Relaxed structures from a DFT study of Sn on N's site in free-standing monolayer h-BN

They can include metastable forms and reference structures, such as a clean host or a free molecule. Learned potentials proposed many of the starting structures, and made any amorphous part.

A slab (B81N80Sn, charge +1), relaxed in HSE06:
162
Lattice="22.4557 0 0 -11.2278 19.4472 0 0 0 16" pbc="T T F"
B 6.227 15.113 6.738
N 3.73 16.559 6.734
N 6.225 16.556 6.695
B 4.973 17.276 6.698
B 7.465 17.266 6.709
N 4.975 18.721 6.693
N 7.46 18.712 6.698
B 3.726 19.444 6.735
B 6.21 19.439 6.707
B 12.466 -0.002 6.799
N 9.984 1.442 6.849
N 12.475 1.44 6.806
N 14.967 1.438 6.773
N 17.457 1.433 6.769
B 11.231 2.163 6.829
B 13.719 2.161 6.809
B 16.207 2.158 6.81
N 8.746 3.607 6.842
N 11.237 3.604 6.838
B 9.993 4.328 6.84
N 7.501 5.771 6.838
B 8.748 6.491 6.843
N 6.249 7.932 6.837
N 8.745 7.931 6.849
B 7.497 8.651 6.838
N 4.993 10.086 6.842
N 7.492 10.09 6.837
B 6.241 10.805 6.826
N 3.737 12.239 6.837
N 6.237 12.244 6.806
B 4.984 12.958 6.797
B 7.484 12.961 6.812
N 2.485 14.398 6.825
N 4.981 14.398 6.759
N 7.481 14.403 6.777
B 3.73 15.116 6.768
B 8.725 15.117 6.816
N 1.236 16.561 6.827
N 8.722 16.562 6.775
B 2.481 17.28 6.769
N -0.008 18.725 6.842
N 2.485 18.723 6.759
B 8.679 19.416 6.799
B 9.976 0.001 6.872
N 7.494 1.446 6.91
N 19.94 1.409 6.878
B 6.26 2.174 6.942
B 8.743 2.166 6.863
B 18.687 2.15 6.877
N 6.259 3.612 6.9
N 13.731 3.601 6.855
N 16.229 3.594 6.9
B 7.506 4.332 6.854
B 12.483 4.325 6.863
B 14.976 4.32 6.907
N 5.01 5.775 6.896
N 9.994 5.768 6.85
N 12.487 5.765 6.9
B 3.765 6.495 6.934
B 6.257 6.495 6.85
B 11.24 6.488 6.886
N 3.751 7.928 6.9
N 11.239 7.929 6.914
B 2.499 8.638 6.949
B 5 8.649 6.856
B 9.991 8.65 6.887
N 2.493 10.076 6.921
N 9.988 10.092 6.902
B 3.741 10.799 6.864
B 8.74 10.809 6.864
N 1.24 12.235 6.928
N 8.737 12.252 6.859
B 2.487 12.957 6.862
B 9.982 12.97 6.914
N -0.01 14.399 6.931
N 9.98 14.418 6.908
B 1.236 15.119 6.859
N -1.259 16.564 6.935
B -0.011 17.283 6.866
B 9.958 17.269 6.883
N -2.503 18.729 6.931
N 9.942 18.725 6.883
B 7.483 0.006 6.961
N 5.011 1.455 7.042
N 18.732 3.573 7.032
B 5.025 4.341 6.955
B 17.472 4.31 7
N 2.518 5.772 7.033
N 14.982 5.758 6.971
B 13.732 6.484 6.956
B 16.226 6.475 7.042
N 1.252 7.907 7.034
N 13.732 7.924 6.998
B 12.484 8.648 6.971
N -0.002 10.068 7.032
N 12.481 10.091 7.001
B 1.244 10.795 6.961
B 11.234 10.811 6.96
N -1.254 12.235 7.033
N 11.23 12.256 6.978
B -0.008 12.957 6.964
N -2.506 14.404 7.037
B -1.258 15.122 6.968
B 11.221 15.137 7.009
N -3.757 16.572 7.043
N 11.213 16.596 7.041
B -2.505 17.288 6.97
N -5.001 18.738 7.047
B 4.99 0.019 7.104
N 3.784 3.625 7.102
N 17.479 5.743 7.074
B -3.728 6.453 7.138
B 1.264 6.472 7.093
N -3.731 7.895 7.141
N -1.24 7.892 7.131
N 16.227 7.914 7.082
B -4.982 8.631 7.119
B -2.488 8.624 7.132
B 0.004 8.628 7.068
B 14.977 8.643 7.056
N -4.988 10.074 7.129
N -2.494 10.067 7.111
N 14.973 10.085 7.086
B -6.237 10.805 7.118
B -3.742 10.797 7.12
B -1.25 10.793 7.061
B 13.726 10.81 7.059
N -3.749 12.241 7.11
N -6.245 12.251 7.133
N 13.719 12.256 7.088
B -7.492 12.978 7.126
B -4.996 12.969 7.124
B -2.501 12.961 7.062
B 12.473 12.976 7.05
N -5.004 14.415 7.119
N 12.465 14.427 7.084
B -6.251 15.141 7.142
B -3.753 15.129 7.069
B -8.75 15.153 7.149
N -6.261 16.589 7.144
B -5.001 17.297 7.081
B 21.142 2.054 7.191
B 3.798 2.194 7.176
B 19.981 4.268 7.187
B 2.551 4.353 7.172
N -2.471 5.707 7.196
N 0.017 5.721 7.2
B -1.233 6.453 7.178
N -7.503 14.429 7.151
N -8.768 16.614 7.207
B -7.503 17.314 7.19
B 12.439 17.331 7.197
N -7.512 18.762 7.212
B 11.102 19.443 7.196
N -1.193 3.487 7.325
B 0.055 4.295 7.349
N -10.053 18.832 7.333
B 2.499 0.062 7.357
N 2.566 1.49 7.465
N 1.326 3.639 7.46
B 1.463 2.287 7.891
Sn -0.08 1.399 9.307

A slab (B81N80Sn, charge +1, net moment 2 μB), relaxed in HSE06:
162
Lattice="22.4557 0 0 -11.2278 19.4472 0 0 0 16" pbc="T T F"
B 9.981 0.001 6.733
B 12.475 0.001 6.733
N 9.98 1.441 6.727
N 12.476 1.441 6.726
B 8.736 2.163 6.743
B 11.228 2.162 6.717
B 13.72 2.163 6.743
N 8.733 3.602 6.729
N 11.228 3.602 6.704
N 13.723 3.602 6.73
B 9.982 4.323 6.705
B 12.474 4.323 6.706
N 7.486 5.762 6.732
N 9.98 5.762 6.692
N 12.475 5.762 6.692
N 14.97 5.762 6.733
B 8.735 6.484 6.701
B 11.228 6.483 6.684
B 13.721 6.484 6.702
N 6.238 7.923 6.727
N 8.733 7.923 6.69
N 11.228 7.923 6.678
N 13.723 7.923 6.692
N 16.218 7.923 6.729
B -4.993 8.645 6.742
B 4.993 8.645 6.739
B 7.487 8.644 6.703
B 9.981 8.643 6.683
B 12.475 8.643 6.683
B 14.969 8.644 6.705
N -4.991 10.083 6.725
N -2.495 10.082 6.749
N 2.495 10.081 6.747
N 4.991 10.083 6.722
N 7.486 10.083 6.701
N 9.981 10.084 6.69
N 12.475 10.084 6.691
N 14.97 10.083 6.703
B -6.239 10.803 6.715
B -3.744 10.804 6.731
B -1.248 10.804 6.745
B 1.248 10.804 6.743
B 3.744 10.804 6.728
B 6.239 10.803 6.712
B 8.734 10.802 6.703
B 11.228 10.802 6.701
B 13.722 10.802 6.704
N -6.238 12.244 6.725
N -3.743 12.244 6.725
N -1.248 12.243 6.726
N 1.248 12.243 6.725
N 3.744 12.244 6.722
N 6.239 12.244 6.722
N 8.733 12.244 6.727
N 11.228 12.244 6.731
N 13.722 12.244 6.728
B -7.485 12.961 6.742
B -4.991 12.964 6.732
B -2.495 12.965 6.725
B 0 12.965 6.722
B 2.496 12.965 6.723
B 4.991 12.964 6.729
B 7.485 12.961 6.74
N -2.496 14.406 6.728
N 0 14.405 6.718
N 2.496 14.406 6.725
N 4.992 14.406 6.748
B -3.743 15.125 6.746
B -1.248 15.126 6.724
B 1.248 15.126 6.723
B 3.743 15.125 6.744
N -1.248 16.567 6.728
N 1.249 16.567 6.727
B -2.495 17.287 6.747
B 0 17.287 6.726
B 2.495 17.287 6.746
N 0 18.728 6.726
B 7.488 0.001 6.786
B 14.968 0.001 6.786
N 7.485 1.442 6.782
N 14.971 1.442 6.782
B 6.246 2.164 6.829
B 16.21 2.164 6.83
N 6.238 3.602 6.809
N 16.217 3.602 6.811
B 7.49 4.324 6.753
B 14.966 4.324 6.754
N 4.991 5.762 6.808
N 17.464 5.762 6.81
B 3.75 6.488 6.826
B 6.242 6.485 6.752
B 16.213 6.485 6.754
B 18.706 6.488 6.828
N -3.743 7.922 6.781
N -1.248 7.919 6.828
N 1.248 7.919 6.827
N 3.743 7.922 6.778
B -2.497 8.645 6.784
B 0 8.645 6.806
B 2.497 8.645 6.782
N 0 10.081 6.761
B 9.98 12.959 6.752
B 12.475 12.959 6.753
N -7.486 14.405 6.781
N -4.992 14.406 6.751
N 7.487 14.405 6.779
N 9.981 14.404 6.808
N 12.475 14.404 6.809
B -6.237 15.123 6.785
B 6.238 15.123 6.784
B 8.732 15.117 6.828
B 13.724 15.117 6.828
N -6.241 16.568 6.83
N -3.745 16.568 6.764
N 3.745 16.568 6.763
N 6.241 16.568 6.829
B -4.988 17.286 6.808
B 4.989 17.286 6.808
N -4.993 18.729 6.83
N -2.497 18.728 6.751
N 2.497 18.728 6.751
N 4.993 18.729 6.831
B 4.998 0 6.906
B 17.458 0 6.907
N 4.993 1.442 6.908
N 17.463 1.442 6.91
B 5 4.327 6.855
B 17.455 4.328 6.857
N -2.497 5.763 6.907
N 2.497 5.763 6.906
B -1.251 6.489 6.905
B 1.251 6.489 6.904
B 11.228 15.114 6.855
N -8.733 16.564 6.908
N 8.733 16.564 6.908
B -7.482 17.28 6.906
B 7.482 17.28 6.906
B 3.767 2.169 7.006
B 18.688 2.169 7.008
N 3.746 3.603 6.964
N 18.709 3.603 6.966
B 2.515 4.339 7.005
B 19.941 4.339 7.007
N 0 5.759 6.976
N 11.228 16.562 6.965
B 9.975 17.261 7.007
B 12.481 17.261 7.007
N -7.488 18.729 6.978
N 7.488 18.729 6.979
B 0 4.343 7.13
B -8.714 19.437 7.131
B 8.714 19.436 7.133
N 2.509 1.44 7.185
N 19.947 1.44 7.187
N -1.253 3.613 7.185
N 1.253 3.613 7.184
N -9.973 18.716 7.186
N 9.973 18.716 7.186
B 1.367 2.23 7.435
B 21.089 2.23 7.435
B 11.228 19.31 7.435
Sn 0.001 1.441 9.322

A slab (B81N80Sn, charge +1), relaxed in HSE06:
162
Lattice="22.4557 0 0 -11.2278 19.4472 0 0 0 16" pbc="T T F"
B 9.981 0.001 6.748
B 12.475 0.001 6.748
N 9.98 1.442 6.742
N 12.476 1.442 6.741
B 11.228 2.162 6.733
N 8.732 3.602 6.744
N 11.228 3.602 6.722
N 13.724 3.602 6.737
B 9.982 4.323 6.724
B 12.474 4.323 6.72
N 7.486 5.762 6.748
N 9.98 5.762 6.714
N 12.476 5.762 6.709
N 14.971 5.762 6.734
B 8.735 6.483 6.723
B 11.228 6.483 6.705
B 13.721 6.483 6.713
B 16.214 6.485 6.749
N 6.238 7.923 6.748
N 8.733 7.923 6.716
N 11.228 7.922 6.701
N 13.723 7.922 6.704
N 16.218 7.923 6.728
B -4.993 8.645 6.74
B 7.487 8.643 6.728
B 9.981 8.642 6.707
B 12.475 8.642 6.701
B 14.969 8.643 6.711
N -4.991 10.083 6.727
N 4.991 10.083 6.747
N 7.486 10.083 6.727
N 9.98 10.083 6.714
N 12.475 10.083 6.706
N 14.97 10.083 6.709
B -6.239 10.803 6.719
B -3.744 10.805 6.737
B 6.239 10.803 6.739
B 8.733 10.801 6.727
B 11.228 10.8 6.718
B 13.722 10.801 6.714
N -6.238 12.244 6.728
N -3.743 12.245 6.733
N -1.248 12.244 6.745
N 6.238 12.244 6.748
N 8.733 12.243 6.747
N 11.228 12.243 6.744
N 13.723 12.243 6.733
B -4.991 12.964 6.736
B -2.495 12.965 6.739
B 0 12.966 6.746
B 14.971 12.961 6.743
N -2.496 14.406 6.743
N 0 14.406 6.744
B -1.248 15.126 6.744
B 1.248 15.126 6.749
N -1.249 16.568 6.747
B 0 17.287 6.747
N 0 18.728 6.745
B 7.487 0.002 6.788
B 14.969 0.001 6.79
N 7.484 1.442 6.784
N 14.972 1.442 6.781
B 6.244 2.164 6.823
B 8.735 2.163 6.754
B 13.721 2.163 6.751
B 16.212 2.164 6.817
N 6.237 3.603 6.809
N 16.219 3.602 6.798
B 7.489 4.324 6.764
B 14.967 4.324 6.753
B 17.457 4.327 6.836
N 4.991 5.763 6.814
N 17.465 5.762 6.796
B 3.75 6.489 6.832
B 6.242 6.485 6.767
B 18.707 6.488 6.814
N -3.743 7.923 6.774
N -1.248 7.921 6.826
N 1.248 7.921 6.834
N 3.744 7.923 6.792
B -2.497 8.646 6.783
B 0 8.646 6.812
B 2.498 8.646 6.797
B 4.993 8.645 6.76
N -2.495 10.083 6.755
N 0 10.082 6.775
N 2.495 10.083 6.769
B -1.248 10.805 6.758
B 1.248 10.805 6.764
B 3.744 10.805 6.754
N 1.248 12.244 6.751
N 3.743 12.245 6.75
B 2.495 12.965 6.751
B 4.991 12.964 6.755
B 7.485 12.96 6.761
B 9.98 12.958 6.766
B 12.475 12.958 6.759
N -7.486 14.404 6.777
N -4.992 14.406 6.754
N 2.496 14.406 6.753
N 4.992 14.406 6.771
N 7.486 14.404 6.794
N 9.981 14.403 6.817
N 12.475 14.403 6.809
B -6.237 15.123 6.782
B -3.743 15.126 6.755
B 3.743 15.125 6.768
B 6.237 15.122 6.799
B 8.731 15.115 6.836
B 13.724 15.115 6.823
N -6.241 16.568 6.822
N -3.745 16.568 6.77
N 1.248 16.568 6.751
N 3.745 16.568 6.78
N 6.241 16.568 6.837
B -4.989 17.286 6.805
B -2.495 17.287 6.759
B 2.495 17.287 6.764
B 4.989 17.286 6.816
N -4.994 18.729 6.823
N -2.497 18.729 6.762
N 2.497 18.729 6.764
N 4.994 18.729 6.829
B 4.996 0.001 6.888
B 17.46 0.001 6.893
N 4.989 1.442 6.889
N 17.467 1.442 6.887
N 3.744 3.604 6.948
N 18.712 3.603 6.933
B 4.999 4.328 6.851
N -2.497 5.764 6.888
N 2.497 5.765 6.904
B -1.251 6.49 6.893
B 1.251 6.49 6.901
B 11.228 15.112 6.857
N -8.732 16.562 6.895
N 8.732 16.561 6.91
B -7.482 17.28 6.891
B 7.481 17.28 6.905
B 3.763 2.169 6.98
B 18.694 2.169 6.974
B 2.514 4.341 6.993
B 19.943 4.339 6.978
N 0 5.761 6.964
N 11.228 16.56 6.962
B 9.974 17.257 7.005
B 12.481 17.258 6.996
N -7.489 18.729 6.955
N 7.489 18.729 6.965
N 2.501 1.44 7.144
N 19.955 1.441 7.144
B -0.001 4.345 7.108
B -8.716 19.437 7.103
B 8.715 19.438 7.111
N -1.253 3.613 7.153
N 1.253 3.615 7.164
N -9.971 18.714 7.167
N 9.971 18.712 7.18
B 1.357 2.229 7.396
B 21.106 2.225 7.389
B 11.228 19.292 7.433
Sn -0.004 1.452 9.299

A slab (B81N80Sn, net moment 1 μB), relaxed in HSE06:
162
Lattice="22.4557 0 0 -11.2278 19.4472 0 0 0 16" pbc="T T F"
B 11.228 2.161 6.649
N 11.231 3.602 6.648
B 7.482 0.002 6.739
B 9.978 0 6.671
B 12.472 -0.001 6.658
B 14.966 -0.001 6.697
N 7.489 1.442 6.714
N 9.981 1.441 6.656
N 12.475 1.44 6.652
N 14.967 1.439 6.699
B 8.735 2.162 6.674
B 13.721 2.161 6.674
N 6.245 3.605 6.749
N 8.737 3.603 6.663
N 13.725 3.602 6.682
B 7.49 4.325 6.694
B 9.984 4.324 6.654
B 12.478 4.323 6.667
B 14.973 4.321 6.729
N 7.49 5.765 6.685
N 9.984 5.765 6.659
N 12.479 5.764 6.678
N 14.974 5.762 6.739
B 6.242 6.485 6.714
B 8.737 6.485 6.67
B 11.231 6.485 6.673
B 13.727 6.484 6.712
N 6.241 7.926 6.7
N 8.736 7.926 6.677
N 11.231 7.926 6.689
N 13.726 7.925 6.726
B 4.992 8.643 6.722
B 7.488 8.646 6.688
B 9.984 8.647 6.689
B 12.479 8.646 6.716
N 4.99 10.084 6.71
N 7.487 10.087 6.694
N 9.983 10.088 6.709
N 12.478 10.088 6.738
B 3.741 10.8 6.723
B 6.238 10.804 6.701
B 8.735 10.807 6.709
B 11.23 10.809 6.738
N 1.245 12.239 6.736
N 3.74 12.241 6.709
N 6.237 12.245 6.705
N 8.734 12.249 6.731
B -0.003 12.961 6.739
B 2.492 12.961 6.713
B 4.988 12.962 6.705
B 7.485 12.965 6.726
N -0.004 14.402 6.716
N 2.492 14.402 6.697
N 4.988 14.403 6.705
N 7.484 14.406 6.747
B -1.251 15.124 6.724
B 1.244 15.123 6.697
B 3.739 15.123 6.697
B 6.235 15.124 6.733
N -1.252 16.565 6.704
N 1.244 16.564 6.679
N 3.739 16.564 6.693
B -2.499 17.287 6.724
B -0.004 17.285 6.68
B 2.491 17.284 6.678
B 4.985 17.284 6.726
N -2.499 18.727 6.703
N -0.003 18.726 6.663
N 2.492 18.725 6.669
N 4.985 18.725 6.735
N 17.455 1.437 6.826
B 6.245 2.165 6.769
B 16.212 2.16 6.761
N 16.22 3.6 6.776
B 5 4.327 6.823
N 4.997 5.766 6.771
N 17.469 5.758 6.846
B 3.748 6.483 6.809
B 16.222 6.48 6.787
N -3.738 7.914 6.85
N 3.745 7.923 6.765
N 16.221 7.921 6.783
B -4.986 8.639 6.809
B 2.494 8.637 6.791
B 14.974 8.644 6.758
N -4.989 10.081 6.798
N -2.494 10.076 6.815
N -0.001 10.075 6.803
N 2.494 10.078 6.755
N 14.972 10.086 6.769
B -6.236 10.805 6.788
B -3.741 10.8 6.8
B -1.247 10.798 6.795
B 1.246 10.798 6.765
B 13.725 10.808 6.766
N -6.239 12.247 6.797
N -3.744 12.243 6.786
N -1.25 12.24 6.765
N 11.229 12.25 6.772
N 13.723 12.25 6.796
B -7.487 12.971 6.813
B -4.992 12.967 6.794
B -2.497 12.962 6.768
B 9.981 12.97 6.772
B 12.475 12.972 6.809
N -7.49 14.414 6.847
N -4.995 14.409 6.799
N -2.499 14.404 6.752
N 9.981 14.411 6.819
B -6.242 15.133 6.837
B -3.746 15.127 6.773
B 8.73 15.125 6.806
N -3.748 16.568 6.766
N 6.234 16.564 6.755
B -4.995 17.291 6.815
B 7.478 17.283 6.839
N -4.995 18.731 6.81
B 6.228 19.445 6.819
B 4.989 0.008 6.9
N 5.002 1.445 6.867
B 17.468 4.318 6.862
N 2.504 5.764 6.91
B -3.736 6.472 6.89
B 1.251 6.471 6.945
N -1.243 7.908 6.894
N 1.248 7.912 6.859
B -2.49 8.633 6.854
B 0.002 8.634 6.855
N 12.473 14.414 6.866
B -8.737 15.138 6.894
B 11.226 15.133 6.89
N -6.245 16.576 6.865
N 8.727 16.565 6.865
N 7.475 18.723 6.901
B 3.771 2.172 7.027
B 18.69 2.157 6.975
N 3.763 3.612 6.971
N 18.712 3.596 6.979
N -2.489 5.747 6.98
B -1.24 6.466 6.98
N -8.741 16.581 6.974
N 11.224 16.575 6.996
B -7.49 17.3 6.954
B 9.968 17.279 6.998
N -7.493 18.742 7.019
B 2.516 4.332 7.052
B 19.966 4.308 7.078
N 0.007 5.739 7.057
B -9.986 17.301 7.074
B 8.703 19.437 7.101
B 2.506 0.026 7.231
N 19.918 1.429 7.173
N 9.955 18.715 7.175
N 2.553 1.464 7.313
N -1.248 3.58 7.307
N 1.295 3.623 7.341
B 0.021 4.306 7.266
N -9.991 18.746 7.279
B 11.18 19.354 7.529
B 21.067 2.164 7.592
B 1.441 2.251 7.792
Sn -0.006 1.465 9.352

A slab (B81N80Sn, charge -1), relaxed in r2SCAN+rVV10:
162
Lattice="22.4948 0 0 -11.2474 19.4811 0 0 0 16" pbc="T T F"
B 9.995 -0.001 6.611
B 12.5 -0.001 6.613
N 9.996 1.442 6.608
N 12.499 1.442 6.61
B 8.743 2.162 6.639
B 11.247 2.162 6.604
B 13.752 2.162 6.643
N 8.746 3.606 6.635
N 11.247 3.606 6.602
N 13.749 3.606 6.638
B 9.995 4.327 6.614
B 12.5 4.327 6.615
N 9.997 5.771 6.614
N 12.498 5.771 6.614
B 8.745 6.492 6.633
B 11.247 6.492 6.612
B 13.75 6.492 6.633
N 8.747 7.936 6.629
N 11.247 7.937 6.617
N 13.748 7.936 6.628
B 7.495 8.658 6.641
B 9.997 8.659 6.625
B 12.498 8.659 6.624
B 15 8.657 6.64
N -4.997 10.101 6.649
N 4.997 10.101 6.649
N 7.497 10.102 6.638
N 9.997 10.102 6.636
N 12.498 10.102 6.635
N 14.998 10.102 6.636
B -6.247 10.824 6.643
B 6.247 10.824 6.644
B 8.747 10.826 6.646
B 11.247 10.827 6.649
B 13.748 10.826 6.644
N -6.248 12.267 6.647
N -3.749 12.266 6.636
N -1.249 12.265 6.634
N 1.25 12.265 6.634
N 3.749 12.266 6.636
N 6.248 12.267 6.649
B -4.999 12.99 6.646
B -2.499 12.987 6.631
B 0 12.986 6.627
B 2.5 12.987 6.631
B 4.999 12.99 6.648
N -2.5 14.431 6.625
N 0 14.43 6.613
N 2.5 14.431 6.625
B -3.752 15.155 6.647
B -1.251 15.152 6.615
B 1.251 15.153 6.616
B 3.752 15.155 6.649
N -1.251 16.595 6.61
N 1.251 16.595 6.611
B -2.503 17.318 6.633
B 0 17.317 6.606
B 2.503 17.318 6.636
N -2.503 18.76 6.633
N 0 18.759 6.601
N 2.503 18.76 6.637
B 7.489 0 6.685
B 15.005 0 6.691
N 7.495 1.442 6.683
N 15 1.442 6.69
N 6.246 3.606 6.748
B 7.492 4.326 6.679
B 15.003 4.326 6.683
N 7.496 5.771 6.663
N 14.999 5.771 6.666
B 6.242 6.49 6.693
B 16.253 6.49 6.695
N -3.747 7.935 6.717
N 3.747 7.935 6.715
N 6.246 7.936 6.662
N 16.249 7.936 6.663
B -4.994 8.655 6.674
B -2.495 8.651 6.719
B 0 8.651 6.745
B 2.495 8.651 6.718
B 4.994 8.655 6.674
N -2.498 10.098 6.67
N 0 10.098 6.683
N 2.498 10.099 6.669
B -3.747 10.821 6.65
B -1.249 10.819 6.662
B 1.249 10.819 6.662
B 3.747 10.821 6.65
N 8.748 12.268 6.669
N 11.247 12.268 6.682
N 13.747 12.268 6.667
B -7.499 12.993 6.673
B 7.499 12.993 6.676
B 9.998 12.995 6.704
B 12.497 12.995 6.703
N -7.499 14.433 6.711
N -5.001 14.433 6.659
N 5.001 14.433 6.662
N 7.499 14.433 6.714
B -6.253 15.159 6.707
B 6.253 15.159 6.711
N -3.752 16.597 6.659
N 3.752 16.597 6.663
B -5.005 17.32 6.722
B 5.006 17.32 6.728
N -5.006 18.761 6.746
B 6.24 2.162 6.761
B 16.255 2.162 6.769
N 16.248 3.607 6.755
B 4.99 4.324 6.828
B 17.505 4.324 6.836
N 4.997 5.771 6.761
N 17.498 5.771 6.765
B -3.743 6.488 6.786
B 3.743 6.488 6.782
N -1.247 7.931 6.774
N 1.247 7.931 6.773
N 9.998 14.432 6.77
N 12.497 14.432 6.768
B -8.75 15.161 6.781
B 8.75 15.161 6.785
B 11.247 15.162 6.84
N -6.253 16.6 6.757
N 6.253 16.6 6.763
N 5.006 18.761 6.753
B 4.986 0.002 6.865
B 17.509 0.002 6.874
N 4.999 1.443 6.864
N 17.496 1.443 6.874
N -2.499 5.772 6.886
N 2.499 5.772 6.881
B -1.245 6.482 6.888
B 1.245 6.482 6.886
N -8.748 16.595 6.876
N 8.748 16.595 6.881
B -7.506 17.327 6.873
B 7.506 17.327 6.88
B 3.747 2.16 7.042
N 3.756 3.611 6.985
N 18.739 3.611 6.994
B 2.495 4.329 7.05
N 0 5.761 6.995
N 11.248 16.588 6.992
B -9.995 17.321 7.049
N -7.508 18.765 6.979
N 7.508 18.765 6.987
B 18.748 2.16 7.051
B -2.495 4.329 7.056
B 9.995 17.321 7.052
B 2.492 0.005 7.246
B 20.003 0.005 7.253
N 2.533 1.453 7.327
N 19.962 1.453 7.335
N -1.275 3.63 7.336
N 1.276 3.63 7.332
B 0 4.319 7.256
N -9.99 18.726 7.328
N 9.99 18.726 7.332
B 1.397 2.248 7.83
B 21.099 2.248 7.835
B 11.249 19.313 7.83
Sn 0.003 1.441 9.399

A slab (B81N80Sn, charge -1), relaxed in HSE06:
162
Lattice="22.4557 0 0 -11.2278 19.4472 0 0 0 16" pbc="T T F"
B 9.978 -0.001 6.627
B 12.478 -0.001 6.628
N 9.979 1.44 6.624
N 12.477 1.44 6.625
B 11.228 2.159 6.618
N 8.731 3.6 6.644
N 11.228 3.6 6.612
N 13.725 3.6 6.646
B 9.978 4.319 6.62
B 12.478 4.319 6.621
N 9.979 5.761 6.612
N 12.476 5.761 6.612
B 8.729 6.48 6.627
B 11.228 6.481 6.607
B 13.727 6.48 6.628
N 8.731 7.923 6.616
N 11.228 7.923 6.603
N 13.724 7.923 6.616
B 7.482 8.642 6.629
B 9.979 8.644 6.61
B 12.477 8.644 6.61
B 14.974 8.642 6.629
N -4.989 10.083 6.638
N 4.989 10.083 6.639
N 7.484 10.084 6.624
N 9.98 10.085 6.618
N 12.476 10.085 6.618
N 14.972 10.084 6.623
B -6.236 10.805 6.631
B -3.74 10.802 6.64
B 3.74 10.802 6.642
B 6.236 10.805 6.632
B 8.732 10.807 6.63
B 11.228 10.808 6.632
B 13.724 10.807 6.629
N -6.237 12.246 6.636
N -3.742 12.245 6.626
N -1.247 12.244 6.624
N 1.247 12.244 6.625
N 3.742 12.245 6.628
N 6.237 12.246 6.639
B -4.991 12.968 6.637
B -2.495 12.965 6.622
B 0 12.964 6.618
B 2.495 12.965 6.624
B 4.991 12.968 6.64
N -2.496 14.406 6.619
N 0 14.405 6.608
N 2.496 14.406 6.621
B -3.745 15.128 6.645
B -1.248 15.126 6.613
B 1.249 15.126 6.614
B 3.745 15.128 6.648
N -1.248 16.567 6.615
N 1.249 16.567 6.616
B -2.499 17.287 6.641
B 0 17.287 6.614
B 2.499 17.287 6.643
N -2.499 18.727 6.647
N 0 18.727 6.614
N 2.499 18.727 6.649
B 7.477 0 6.699
B 14.979 0 6.701
N 7.482 1.44 6.697
N 14.974 1.44 6.7
B 8.728 2.159 6.653
B 13.728 2.159 6.655
B 7.479 4.318 6.684
B 14.977 4.318 6.685
N 7.483 5.761 6.661
N 14.973 5.761 6.663
B 6.231 6.478 6.689
B 16.224 6.478 6.69
N -3.74 7.921 6.71
N 3.74 7.921 6.71
N 6.235 7.922 6.654
N 16.22 7.922 6.654
B -4.986 8.64 6.665
B -2.49 8.636 6.712
B 0 8.636 6.74
B 2.491 8.636 6.712
B 4.986 8.64 6.666
N -2.493 10.081 6.661
N 0 10.081 6.675
N 2.493 10.081 6.662
B -1.246 10.801 6.653
B 1.247 10.801 6.654
N 8.733 12.247 6.655
N 11.228 12.247 6.667
N 13.723 12.247 6.654
B -7.486 12.97 6.663
B 7.486 12.97 6.665
B 9.981 12.972 6.692
B 12.475 12.972 6.691
N -7.486 14.408 6.706
N -4.992 14.408 6.654
N 4.992 14.408 6.657
N 7.486 14.408 6.708
B -6.242 15.133 6.705
B 6.242 15.133 6.709
N -3.745 16.568 6.664
N 3.746 16.568 6.667
B -4.997 17.29 6.729
B 4.997 17.29 6.732
B 6.229 2.158 6.771
B 16.226 2.158 6.774
N 6.236 3.6 6.755
N 16.22 3.6 6.757
B 4.982 4.317 6.831
B 17.474 4.317 6.833
N 4.988 5.761 6.759
N 17.467 5.761 6.761
B -3.736 6.477 6.781
B 3.736 6.477 6.78
N -1.245 7.917 6.769
N 1.245 7.917 6.77
N 9.98 14.407 6.762
N 12.476 14.407 6.761
B -8.734 15.134 6.778
B 8.734 15.134 6.78
B 11.228 15.135 6.835
N -6.242 16.571 6.761
N 6.242 16.571 6.764
N -4.997 18.728 6.758
N 4.997 18.728 6.761
B 4.977 0.002 6.876
B 17.478 0.002 6.879
N 4.991 1.44 6.874
N 17.465 1.44 6.877
N -2.495 5.763 6.882
N 2.495 5.763 6.881
B -1.243 6.471 6.885
B 1.243 6.47 6.885
N -8.732 16.565 6.878
N 8.732 16.565 6.88
B -7.493 17.297 6.878
B 7.493 17.297 6.881
B 3.741 2.157 7.048
N 3.749 3.605 6.987
N 18.707 3.605 6.989
N 0 5.751 6.994
N 11.228 16.558 6.989
N -7.495 18.732 6.988
N 7.495 18.732 6.991
B 18.714 2.157 7.051
B -2.491 4.322 7.053
B 2.491 4.322 7.052
B -9.977 17.289 7.051
B 9.977 17.289 7.052
B 2.487 0.005 7.253
B 19.969 0.005 7.256
N 2.53 1.451 7.333
N 19.926 1.451 7.336
N -1.274 3.626 7.336
N 1.274 3.626 7.335
B 0 4.312 7.257
N -9.972 18.691 7.334
N 9.973 18.691 7.335
B 1.396 2.246 7.832
B 21.061 2.246 7.833
B 11.228 19.276 7.832
Sn 0.001 1.44 9.397
